Relaxed crystal structures

Al2TiSe4 (P-3m1), relaxed in r2SCAN+rVV10:
{"group": "P-3m1", "cell": {"a": 3.831, "c": 13}, "sites": [["Ti", "1b", 0, 0, 0.5], ["Al", "2d", "1/3", "2/3", 0.2102], ["Se", "2d", "1/3", "2/3", 0.3879], ["Se", "2d", "1/3", "2/3", 0.8712]]}

ScAl2Se4 (P-3m1), relaxed in r2SCAN+rVV10:
{"group": "P-3m1", "cell": {"a": 3.879, "c": 12.995}, "sites": [["Sc", "1b", 0, 0, 0.5], ["Al", "2d", "1/3", "2/3", 0.2044], ["Se", "2d", "1/3", "2/3", 0.3837], ["Se", "2d", "1/3", "2/3", 0.872]]}

Ga2CrSe4 (P-3m1), relaxed in r2SCAN+rVV10:
{"group": "P-3m1", "cell": {"a": 3.852, "c": 12.803}, "sites": [["Cr", "1b", 0, 0, 0.5], ["Ga", "2d", "1/3", "2/3", 0.2102], ["Se", "2d", "1/3", "2/3", 0.3954], ["Se", "2d", "1/3", "2/3", 0.8747]]}

Ni2AlSe4 (P-3m1), relaxed in r2SCAN+rVV10:
{"group": "P-3m1", "cell": {"a": 3.703, "c": 22.783}, "sites": [["Al", "2d", "1/3", "2/3", 0.124], ["Ni", "2c", 0, 0, 0.278], ["Ni", "2c", 0, 0, 0.3995], ["Se", "2d", "1/3", "2/3", 0.9259], ["Se", "2d", "1/3", "2/3", 0.2253], ["Se", "2d", "1/3", "2/3", 0.6589], ["Se", "2d", "1/3", "2/3", 0.452]]}

Ni2AlSe4 (R-3m), relaxed in r2SCAN+rVV10:
{"group": "R-3m", "cell": {"a": 3.757, "c": 68.545}, "sites": [["Al", "6c", 0, 0, 0.1259], ["Ni", "6c", 0, 0, 0.4082], ["Ni", "6c", 0, 0, 0.3669], ["Se", "6c", 0, 0, 0.8087], ["Se", "6c", 0, 0, 0.0922], ["Se", "6c", 0, 0, 0.7209], ["Se", "6c", 0, 0, 0.0174]]}

ScAl2Se4 (R-3m), no spin, relaxed in r2SCAN+rVV10:
{"group": "R-3m", "cell": {"a": 3.828, "c": 39.673}, "sites": [["Sc", "3a", 0, 0, 0], ["Al", "6c", 0, 0, 0.2354], ["Se", "6c", 0, 0, 0.2943], ["Se", "6c", 0, 0, 0.1248]]}

AlTi2Se4 (P21/m), relaxed in r2SCAN+rVV10:
{"group": "P2_1/m", "cell": {"a": 6.531, "b": 3.692, "c": 24.979, "beta": 90.35}, "sites": [["Ti", "2e", 0.2921, 0.25, 0.4983], ["Ti", "2e", 0.2465, 0.25, 0.6178], ["Ti", "2e", 0.207, 0.25, 0.7366], ["Ti", "2e", 0.2182, 0.25, 0.265], ["Al", "2e", 0.5818, 0.25, 0.8835], ["Al", "2e", 0.9192, 0.25, 0.1066], ["Se", "2e", 0.5867, 0.25, 0.5654], ["Se", "2e", 0.9149, 0.25, 0.4456], ["Se", "2e", 0.907, 0.25, 0.6719], ["Se", "2e", 0.5907, 0.25, 0.3181], ["Se", "2e", 0.5752, 0.25, 0.791], ["Se", "2e", 0.9199, 0.25, 0.1989], ["Se", "2e", 0.9044, 0.25, 0.9345], ["Se", "2e", 0.5785, 0.25, 0.0689]]}

AlV2Se4 (P21/m), relaxed in r2SCAN+rVV10:
{"group": "P2_1/m", "cell": {"a": 6.45, "b": 3.771, "c": 24.409, "beta": 90.36}, "sites": [["V", "2e", 0.2799, 0.25, 0.4951], ["V", "2e", 0.2376, 0.25, 0.6167], ["V", "2e", 0.2338, 0.25, 0.7368], ["V", "2e", 0.239, 0.25, 0.272], ["Al", "2e", 0.5837, 0.25, 0.8827], ["Al", "2e", 0.9213, 0.25, 0.1118], ["Se", "2e", 0.5802, 0.25, 0.5632], ["Se", "2e", 0.9124, 0.25, 0.4467], ["Se", "2e", 0.9074, 0.25, 0.6725], ["Se", "2e", 0.5976, 0.25, 0.3227], ["Se", "2e", 0.5867, 0.25, 0.7884], ["Se", "2e", 0.924, 0.25, 0.2058], ["Se", "2e", 0.9126, 0.25, 0.9327], ["Se", "2e", 0.5789, 0.25, 0.0709]]}

AlTi2Se4 (Pm), relaxed in r2SCAN+rVV10:
{"group": "Pm", "cell": {"a": 6.521, "b": 3.688, "c": 25.028, "beta": 90.41}, "sites": [["Ti", "1a", 0.2921, 0, 0.4983], ["Ti", "1a", 0.2468, 0, 0.6178], ["Ti", "1a", 0.2089, 0, 0.736], ["Ti", "1a", 0.2177, 0, 0.2652], ["Ti", "1b", 0.7079, 0.5, 0.5018], ["Ti", "1b", 0.7533, 0.5, 0.3823], ["Ti", "1b", 0.7925, 0.5, 0.2637], ["Ti", "1b", 0.7824, 0.5, 0.7348], ["Al", "1a", 0.5858, 0, 0.8839], ["Al", "1a", 0.9179, 0, 0.1072], ["Al", "1b", 0.4167, 0.5, 0.1168], ["Al", "1b", 0.0846, 0.5, 0.893], ["Se", "1a", 0.587, 0, 0.5654], ["Se", "1a", 0.9149, 0, 0.4457], ["Se", "1a", 0.9071, 0, 0.6718], ["Se", "1a", 0.5901, 0, 0.3183], ["Se", "1a", 0.5756, 0, 0.7914], ["Se", "1a", 0.9189, 0, 0.1993], ["Se", "1a", 0.2631, 0, 0.9344], ["Se", "1a", 0.5774, 0, 0.0694], ["Se", "1b", 0.413, 0.5, 0.4347], ["Se", "1b", 0.085, 0.5, 0.5545], ["Se", "1b", 0.0929, 0.5, 0.3283], ["Se", "1b", 0.411, 0.5, 0.6817], ["Se", "1b", 0.4239, 0.5, 0.2091], ["Se", "1b", 0.0826, 0.5, 0.8006], ["Se", "1b", 0.0934, 0.5, 0.0659], ["Se", "1b", 0.7475, 0.5, 0.9322]]}

AlTi2Se4 (Fd-3m), relaxed in r2SCAN+rVV10:
{"group": "Fd-3m", "origin": 2, "cell": {"a": 10.68}, "sites": [["Al", "8a", 0.125, 0.125, 0.125], ["Ti", "16d", 0.5, 0.5, 0.5], ["Se", "32e", 0.2544, 0.2544, 0.2544]]}

AlTi2Se4 (C2/m), relaxed in r2SCAN+rVV10:
{"group": "I2/m", "cell": {"a": 6.34, "b": 3.601, "c": 11.976, "beta": 91.08}, "sites": [["Al", "2a", 0, 0, 0], ["Ti", "4i", 0.9485, 0, 0.2566], ["Se", "4i", 0.3391, 0, 0.3683], ["Se", "4i", 0.338, 0, 0.8933]]}

AlV2Se4 (Fd-3m), relaxed in r2SCAN+rVV10:
{"group": "Fd-3m", "origin": 2, "cell": {"a": 10.569}, "sites": [["Al", "8a", 0.125, 0.125, 0.125], ["V", "16d", 0.5, 0.5, 0.5], ["Se", "32e", 0.2557, 0.2557, 0.2557]]}

AlV2Se4 (P21/m), relaxed in r2SCAN+rVV10:
{"group": "P2_1/m", "cell": {"a": 6.49, "b": 3.702, "c": 24.779, "beta": 94.57}, "sites": [["V", "2e", 0.7145, 0.25, 0.4952], ["V", "2e", 0.8017, 0.25, 0.6176], ["V", "2e", 0.8479, 0.25, 0.7362], ["V", "2e", 0.677, 0.25, 0.268], ["Al", "2e", 0.5461, 0.25, 0.884], ["Al", "2e", 0.9507, 0.25, 0.1119], ["Se", "2e", 0.4468, 0.25, 0.5634], ["Se", "2e", 0.068, 0.25, 0.4464], ["Se", "2e", 0.1442, 0.25, 0.6748], ["Se", "2e", 0.3464, 0.25, 0.3219], ["Se", "2e", 0.5206, 0.25, 0.7906], ["Se", "2e", 0.9755, 0.25, 0.205], ["Se", "2e", 0.8902, 0.25, 0.9319], ["Se", "2e", 0.6028, 0.25, 0.0687]]}

AlV2Se4 (P-1), relaxed in r2SCAN+rVV10:
{"group": "P-1", "cell": {"a": 6.847, "b": 6.979, "c": 7.358, "alpha": 106.52, "beta": 104.55, "gamma": 115.31}, "sites": [["Al", "2i", 0.0059, 0.4674, 0.2643], ["V", "2i", 0.2478, 0.2403, 0.7462], ["V", "2i", 0.496, 0.9886, 0.7661], ["Se", "2i", 0.1993, 0.9666, 0.9207], ["Se", "2i", 0.2158, 0.9423, 0.419], ["Se", "2i", 0.284, 0.5531, 0.079], ["Se", "2i", 0.2943, 0.5385, 0.5925]]}
